Relaxed surfaces of K2VSbS3Se2 (P21/m)

Miller indices refer to the conventional cell with roughly a = 19.2 Å, b = 9.0 Å, c = 9.0 Å, beta = 96.4°. A slab's termination, or an adsorbate's site, needn't be the most stable one. Unless it was free, the lattice is the bulk crystal's, which may come from another functional.

A (011) slab with H added as an adsorbate (1 H, 24 K, 36 S, 12 Sb, 24 Se and 12 V atoms, net moment 1 μB), relaxed in r2SCAN+rVV10 with the first 54 atoms held:
109
Lattice="12.7494 0 0 1.4938 19.0818 0 0 0 27.1062" pbc="T T F"
S 13.425 16.193 6.546
K 4.011 15.722 6.591
S 7.053 17.062 6.629
K 10.4 17.551 6.714
S 6.499 13.463 6.912
Sb 12.703 14.03 6.939
Se 10.038 14.18 6.944
Sb 4.849 0.055 7.368
S 11.397 0.726 7.367
Se 3.672 19.01 7.362
S 5.707 10.154 7.451
S 11.889 9.868 7.62
Se 2.996 12.587 7.593
K 2.482 9.244 7.677
S 5.028 6.815 7.843
K 8.834 11.099 7.758
V 5.28 12.133 7.937
Se 8.568 7.681 7.965
Sb 11.227 7.66 7.954
Se 7.907 1.362 8.206
S 4.157 3.535 8.522
S 10.547 3.889 8.524
V 10.168 1.829 8.622
Se 1.53 6.103 8.574
K 0.923 2.798 8.695
K 7.309 4.604 8.828
V 3.787 5.559 8.923
V 10.422 14.502 9.228
Se 12.649 13.884 9.583
K 6.927 15.544 9.571
V 4.048 18.324 9.563
K 13.317 17.237 9.685
S 3.73 16.249 9.763
S 10.121 16.516 9.766
Se 6.28 18.851 10.005
Se 5.593 12.435 10.249
V 8.938 7.951 10.261
Sb 2.944 12.467 10.269
S 9.202 13.259 10.365
Se 11.193 7.415 10.589
K 5.423 9.054 10.597
S 2.363 10.24 10.713
K 11.837 10.78 10.721
Se 10.508 1.088 10.827
S 8.598 9.939 10.825
S 1.347 0.307 10.887
Sb 7.853 0.981 10.863
Se 4.134 5.965 11.214
Sb 1.481 6.071 11.255
S 7.742 6.672 11.396
K 3.928 2.626 11.632
S 7.232 3.065 11.695
S 0.858 3.882 11.749
K 10.308 4.318 11.757
K 10.277 15.26 12.84
S 6.981 15.667 12.842
S 13.361 16.527 12.922
K 3.917 17.029 12.998
S 12.83 12.905 13.217
Sb 6.334 13.498 13.353
Se 3.68 13.646 13.411
S 4.929 0.137 13.681
S 11.98 9.638 13.786
Se 10.055 18.472 13.772
Sb 12.722 18.607 13.756
K 8.738 8.8 13.881
S 5.465 9.34 13.89
K 2.406 10.543 14.013
Se 9.379 12.158 14.015
S 11.384 6.312 14.261
Sb 4.885 7.111 14.332
V 11.633 11.625 14.349
Se 2.237 7.179 14.363
S 10.472 3.051 14.846
S 4.073 3.413 14.847
Se 1.438 0.702 14.89
K 7.217 2.326 14.874
V 3.798 1.304 15.032
K 0.932 4.07 14.958
Se 7.94 5.683 15.021
V 10.164 5.062 15.389
V 4.033 14.043 15.699
K 13.252 14.979 15.766
K 6.892 16.829 15.874
Se 6.285 13.493 16.04
V 10.387 17.73 15.974
S 10.013 15.668 16.073
S 3.668 16.077 16.105
Se 12.637 18.213 16.409
Sb 9.341 11.916 16.649
Se 12 11.895 16.647
V 2.554 7.433 16.678
K 11.735 8.468 16.846
S 2.797 12.778 16.775
K 5.341 10.349 16.92
Se 4.843 7.015 17.012
S 8.678 9.707 16.987
S 2.108 9.399 17.196
S 9.15 18.834 17.226
Sb 1.57 0.004 17.345
Se 4.078 0.537 17.352
Se 10.54 5.371 17.68
Sb 7.876 5.557 17.661
S 1.356 6.056 17.68
K 10.004 1.973 17.839
K 3.91 3.862 17.948
S 0.681 2.293 18.02
S 7.134 3.402 18.067
H 0.822 2.131 19.348

A (011) slab with H added as an adsorbate (1 H, 24 K, 36 S, 12 Sb, 24 Se and 12 V atoms, net moment 1 μB), relaxed in r2SCAN+rVV10 with the first 54 atoms held:
109
Lattice="12.7494 0 0 1.4938 19.0818 0 0 0 27.1062" pbc="T T F"
S 13.425 16.193 6.546
K 4.011 15.722 6.591
S 7.053 17.062 6.629
K 10.4 17.551 6.714
S 6.499 13.463 6.912
Sb 12.703 14.03 6.939
Se 10.038 14.18 6.944
Sb 4.849 0.055 7.368
S 11.397 0.726 7.367
Se 3.672 19.01 7.362
S 5.707 10.154 7.451
S 11.889 9.868 7.62
Se 2.996 12.587 7.593
K 2.482 9.244 7.677
S 5.028 6.815 7.843
K 8.834 11.099 7.758
V 5.28 12.133 7.937
Se 8.568 7.681 7.965
Sb 11.227 7.66 7.954
Se 7.907 1.362 8.206
S 4.157 3.535 8.522
S 10.547 3.889 8.524
V 10.168 1.829 8.622
Se 1.53 6.103 8.574
K 0.923 2.798 8.695
K 7.309 4.604 8.828
V 3.787 5.559 8.923
V 10.422 14.502 9.228
Se 12.649 13.884 9.583
K 6.927 15.544 9.571
V 4.048 18.324 9.563
K 13.317 17.237 9.685
S 3.73 16.249 9.763
S 10.121 16.516 9.766
Se 6.28 18.851 10.005
Se 5.593 12.435 10.249
V 8.938 7.951 10.261
Sb 2.944 12.467 10.269
S 9.202 13.259 10.365
Se 11.193 7.415 10.589
K 5.423 9.054 10.597
S 2.363 10.24 10.713
K 11.837 10.78 10.721
Se 10.508 1.088 10.827
S 8.598 9.939 10.825
S 1.347 0.307 10.887
Sb 7.853 0.981 10.863
Se 4.134 5.965 11.214
Sb 1.481 6.071 11.255
S 7.742 6.672 11.396
K 3.928 2.626 11.632
S 7.232 3.065 11.695
S 0.858 3.882 11.749
K 10.308 4.318 11.757
K 10.273 15.262 12.847
S 6.974 15.681 12.852
S 13.357 16.528 12.935
K 3.897 17.053 13.026
S 12.828 12.902 13.222
Sb 6.337 13.506 13.348
Se 3.683 13.646 13.396
S 4.877 0.152 13.712
S 11.985 9.631 13.786
Se 10.052 18.477 13.775
Sb 12.721 18.607 13.772
K 8.744 8.788 13.884
S 5.473 9.334 13.897
K 2.41 10.545 14.023
Se 9.38 12.149 14.017
S 11.374 6.313 14.255
Sb 4.9 7.103 14.325
Se 2.249 7.185 14.348
V 11.633 11.618 14.352
K 7.211 2.314 14.892
S 10.483 3.047 14.862
S 4.067 3.431 14.905
K 0.936 4.105 14.852
Se 1.401 0.767 14.994
Se 7.942 5.669 15.044
V 3.77 1.325 15.082
V 10.17 5.057 15.398
V 4.026 14.014 15.689
K 13.243 14.971 15.782
K 6.868 16.835 15.894
Se 6.281 13.479 16.034
V 10.377 17.733 15.979
S 9.997 15.672 16.076
S 3.647 16.037 16.117
Se 12.628 18.208 16.422
Se 11.997 11.884 16.65
V 2.556 7.368 16.67
Sb 9.338 11.906 16.651
S 2.791 12.727 16.747
K 11.727 8.457 16.844
K 5.332 10.331 16.932
Se 4.848 6.985 17.006
S 8.674 9.697 16.986
S 2.087 9.313 17.236
S 9.14 18.837 17.231
Sb 1.556 0.018 17.44
Se 4.067 0.561 17.393
H 0.929 2.98 17.539
S 1.371 5.938 17.628
Se 10.561 5.372 17.686
Sb 7.899 5.552 17.686
K 10.038 1.963 17.893
S 7.171 3.393 18.096
K 3.98 3.841 18.061
S 0.659 2.123 18.537

A (011) slab (24 K, 36 S, 12 Sb, 24 Se and 12 V atoms), relaxed in r2SCAN+rVV10 with the first 54 atoms held:
108
Lattice="12.7494 0 0 1.4938 19.0818 0 0 0 27.1062" pbc="T T F"
S 13.425 16.193 6.546
K 4.011 15.722 6.591
S 7.053 17.062 6.629
K 10.4 17.551 6.714
S 6.499 13.463 6.912
Sb 12.703 14.03 6.939
Se 10.038 14.18 6.944
Sb 4.849 0.055 7.368
S 11.397 0.726 7.367
Se 3.672 19.01 7.362
S 5.707 10.154 7.451
S 11.889 9.868 7.62
Se 2.996 12.587 7.593
K 2.482 9.244 7.677
S 5.028 6.815 7.843
K 8.834 11.099 7.758
V 5.28 12.133 7.937
Se 8.568 7.681 7.965
Sb 11.227 7.66 7.954
Se 7.907 1.362 8.206
S 4.157 3.535 8.522
S 10.547 3.889 8.524
V 10.168 1.829 8.622
Se 1.53 6.103 8.574
K 0.923 2.798 8.695
K 7.309 4.604 8.828
V 3.787 5.559 8.923
V 10.422 14.502 9.228
Se 12.649 13.884 9.583
K 6.927 15.544 9.571
V 4.048 18.324 9.563
K 13.317 17.237 9.685
S 3.73 16.249 9.763
S 10.121 16.516 9.766
Se 6.28 18.851 10.005
Se 5.593 12.435 10.249
V 8.938 7.951 10.261
Sb 2.944 12.467 10.269
S 9.202 13.259 10.365
Se 11.193 7.415 10.589
K 5.423 9.054 10.597
S 2.363 10.24 10.713
K 11.837 10.78 10.721
Se 10.508 1.088 10.827
S 8.598 9.939 10.825
S 1.347 0.307 10.887
Sb 7.853 0.981 10.863
Se 4.134 5.965 11.214
Sb 1.481 6.071 11.255
S 7.742 6.672 11.396
K 3.928 2.626 11.632
S 7.232 3.065 11.695
S 0.858 3.882 11.749
K 10.308 4.318 11.757
K 10.28 15.268 12.846
S 6.982 15.703 12.853
S 13.356 16.517 12.91
K 3.911 16.957 12.97
S 12.85 12.913 13.213
Sb 6.358 13.515 13.347
Se 3.705 13.618 13.392
S 4.992 0.184 13.72
Sb 12.734 18.603 13.733
S 11.988 9.648 13.783
Se 10.077 18.495 13.779
K 8.748 8.807 13.886
S 5.472 9.345 13.89
K 2.415 10.528 14.007
Se 9.394 12.172 14.017
S 11.39 6.322 14.248
Sb 4.894 7.119 14.336
V 11.648 11.637 14.346
Se 2.244 7.144 14.355
Se 1.551 0.719 14.611
S 10.469 3.064 14.843
S 4.101 3.327 14.844
K 7.269 2.343 14.924
V 3.785 1.25 15.044
K 0.908 4.031 15.038
Se 7.937 5.696 15.019
V 10.164 5.079 15.379
V 4.054 14.031 15.681
K 13.282 14.983 15.778
K 6.921 16.789 15.907
Se 6.311 13.485 16.028
V 10.425 17.756 15.983
S 10.051 15.695 16.083
S 3.686 16.056 16.078
Se 12.685 18.234 16.392
Se 12.017 11.906 16.642
V 2.554 7.448 16.665
Sb 9.358 11.928 16.652
K 11.746 8.487 16.849
S 2.816 12.777 16.767
K 5.354 10.341 16.927
Se 4.837 6.995 17.011
S 8.69 9.721 16.986
Sb 1.486 0.44 17.247
Se 4.159 0.568 17.247
S 2.127 9.427 17.152
S 9.197 18.857 17.243
Se 10.538 5.404 17.665
Sb 7.872 5.552 17.662
S 1.333 6.118 17.691
K 10.179 2.035 17.896
S 0.769 2.511 17.993
K 3.812 3.852 18.016
S 7.149 3.391 18.059

A (011) slab (24 K, 36 S, 12 Sb, 24 Se and 12 V atoms), relaxed in HSE06+D4 with the first 54 atoms held:
108
Lattice="12.7494 0 0 1.4938 19.0818 0 0 0 27.1062" pbc="T T F"
S 13.425 16.193 6.546
K 4.011 15.722 6.591
S 7.053 17.062 6.629
K 10.4 17.551 6.714
S 6.499 13.463 6.912
Sb 12.703 14.03 6.939
Se 10.038 14.18 6.944
Sb 4.849 0.055 7.368
S 11.397 0.726 7.367
Se 3.672 19.01 7.362
S 5.707 10.154 7.451
S 11.889 9.868 7.62
Se 2.996 12.587 7.593
K 2.482 9.244 7.677
S 5.028 6.815 7.843
K 8.834 11.099 7.758
V 5.28 12.133 7.937
Se 8.568 7.681 7.965
Sb 11.227 7.66 7.954
Se 7.907 1.362 8.206
S 4.157 3.535 8.522
S 10.547 3.889 8.524
V 10.168 1.829 8.622
Se 1.53 6.103 8.574
K 0.923 2.798 8.695
K 7.309 4.604 8.828
V 3.787 5.559 8.923
V 10.422 14.502 9.228
Se 12.649 13.884 9.583
K 6.927 15.544 9.571
V 4.048 18.324 9.563
K 13.317 17.237 9.685
S 3.73 16.249 9.763
S 10.121 16.516 9.766
Se 6.28 18.851 10.005
Se 5.593 12.435 10.249
V 8.938 7.951 10.261
Sb 2.944 12.467 10.269
S 9.202 13.259 10.365
Se 11.193 7.415 10.589
K 5.423 9.054 10.597
S 2.363 10.24 10.713
K 11.837 10.78 10.721
Se 10.508 1.088 10.827
S 8.598 9.939 10.825
S 1.347 0.307 10.887
Sb 7.853 0.981 10.863
Se 4.134 5.965 11.214
Sb 1.481 6.071 11.255
S 7.742 6.672 11.396
K 3.928 2.626 11.632
S 7.232 3.065 11.695
S 0.858 3.882 11.749
K 10.308 4.318 11.757
K 10.234 15.304 12.839
S 6.927 15.665 12.867
S 13.301 16.551 12.926
K 3.859 16.916 12.962
S 12.825 12.903 13.215
Sb 6.314 13.482 13.362
Se 3.678 13.588 13.389
S 4.971 0.193 13.73
S 11.957 9.676 13.797
Se 10.053 18.524 13.775
Sb 12.691 18.631 13.756
K 8.702 8.841 13.892
S 5.432 9.28 13.906
K 2.407 10.49 13.974
Se 9.389 12.197 13.995
S 11.36 6.331 14.254
Se 2.215 7.122 14.346
Sb 4.846 7.062 14.347
V 11.629 11.651 14.339
Se 1.544 0.715 14.567
S 10.442 3.109 14.848
K 7.254 2.377 14.901
S 4.08 3.292 14.853
V 3.763 1.236 15.034
K 0.889 4.014 15.016
Se 7.926 5.72 14.994
V 10.141 5.106 15.369
V 4.028 14.008 15.669
K 13.256 15.007 15.766
K 6.89 16.757 15.9
Se 6.275 13.461 16.025
V 10.397 17.773 15.967
S 10.023 15.733 16.063
S 3.665 16.014 16.063
Se 12.646 18.24 16.393
V 2.525 7.436 16.648
Se 12.001 11.94 16.622
Sb 9.36 11.986 16.615
S 2.795 12.781 16.747
K 11.713 8.526 16.877
K 5.398 10.29 16.937
Se 4.795 6.963 17.004
S 8.705 9.783 16.969
S 2.115 9.401 17.122
Sb 1.477 0.412 17.183
Se 4.129 0.535 17.221
S 9.175 18.851 17.217
Se 10.517 5.44 17.643
Sb 7.87 5.59 17.621
S 1.308 6.136 17.671
K 10.19 2.064 17.909
S 0.784 2.485 17.933
S 7.169 3.426 18.023
K 3.82 3.822 18.053

A (011) slab with H added as an adsorbate (1 H, 24 K, 36 S, 12 Sb, 24 Se and 12 V atoms, net moment 1 μB), relaxed in HSE06+D4 with the first 54 atoms held:
109
Lattice="12.7494 0 0 1.4938 19.0818 0 0 0 27.1062" pbc="T T F"
S 13.425 16.193 6.546
K 4.011 15.722 6.591
S 7.053 17.062 6.629
K 10.4 17.551 6.714
S 6.499 13.463 6.912
Sb 12.703 14.03 6.939
Se 10.038 14.18 6.944
Sb 4.849 0.055 7.368
S 11.397 0.726 7.367
Se 3.672 19.01 7.362
S 5.707 10.154 7.451
S 11.889 9.868 7.62
Se 2.996 12.587 7.593
K 2.482 9.244 7.677
S 5.028 6.815 7.843
K 8.834 11.099 7.758
V 5.28 12.133 7.937
Se 8.568 7.681 7.965
Sb 11.227 7.66 7.954
Se 7.907 1.362 8.206
S 4.157 3.535 8.522
S 10.547 3.889 8.524
V 10.168 1.829 8.622
Se 1.53 6.103 8.574
K 0.923 2.798 8.695
K 7.309 4.604 8.828
V 3.787 5.559 8.923
V 10.422 14.502 9.228
Se 12.649 13.884 9.583
K 6.927 15.544 9.571
V 4.048 18.324 9.563
K 13.317 17.237 9.685
S 3.73 16.249 9.763
S 10.121 16.516 9.766
Se 6.28 18.851 10.005
Se 5.593 12.435 10.249
V 8.938 7.951 10.261
Sb 2.944 12.467 10.269
S 9.202 13.259 10.365
Se 11.193 7.415 10.589
K 5.423 9.054 10.597
S 2.363 10.24 10.713
K 11.837 10.78 10.721
Se 10.508 1.088 10.827
S 8.598 9.939 10.825
S 1.347 0.307 10.887
Sb 7.853 0.981 10.863
Se 4.134 5.965 11.214
Sb 1.481 6.071 11.255
S 7.742 6.672 11.396
K 3.928 2.626 11.632
S 7.232 3.065 11.695
S 0.858 3.882 11.749
K 10.308 4.318 11.757
K 10.226 15.297 12.844
S 6.927 15.651 12.861
S 13.303 16.555 12.952
K 3.854 17.027 13.017
S 12.807 12.888 13.235
Sb 6.302 13.481 13.355
Se 3.664 13.62 13.385
S 4.835 0.146 13.723
S 11.949 9.657 13.804
Se 10.021 18.5 13.772
Sb 12.672 18.629 13.784
K 8.688 8.828 13.89
S 5.432 9.277 13.905
K 2.403 10.507 13.99
Se 9.373 12.175 14.002
S 11.353 6.312 14.273
Sb 4.859 7.051 14.328
Se 2.227 7.155 14.339
V 11.613 11.629 14.352
K 0.91 4.077 14.841
K 7.173 2.344 14.871
S 10.452 3.083 14.866
S 4.024 3.403 14.921
Se 1.357 0.755 14.963
Se 7.933 5.693 15.02
V 3.732 1.308 15.081
V 10.146 5.074 15.392
V 4.006 13.994 15.668
K 13.217 14.995 15.78
K 6.836 16.818 15.887
Se 6.252 13.464 16.023
V 10.349 17.751 15.964
S 9.973 15.712 16.065
S 3.623 15.995 16.094
Se 12.589 18.225 16.414
Se 11.977 11.911 16.638
Sb 9.336 11.959 16.619
V 2.538 7.341 16.651
S 2.78 12.727 16.716
K 11.685 8.486 16.874
K 5.371 10.292 16.923
Se 4.821 6.957 16.991
S 8.677 9.755 16.969
S 2.07 9.266 17.214
S 9.121 18.833 17.208
Sb 1.521 0.023 17.394
Se 4.024 0.534 17.391
H 0.939 2.99 17.534
Sb 7.891 5.584 17.644
S 1.365 5.931 17.605
Se 10.534 5.391 17.67
K 10.018 1.98 17.885
S 7.175 3.425 18.053
K 3.999 3.814 18.061
S 0.634 2.105 18.497
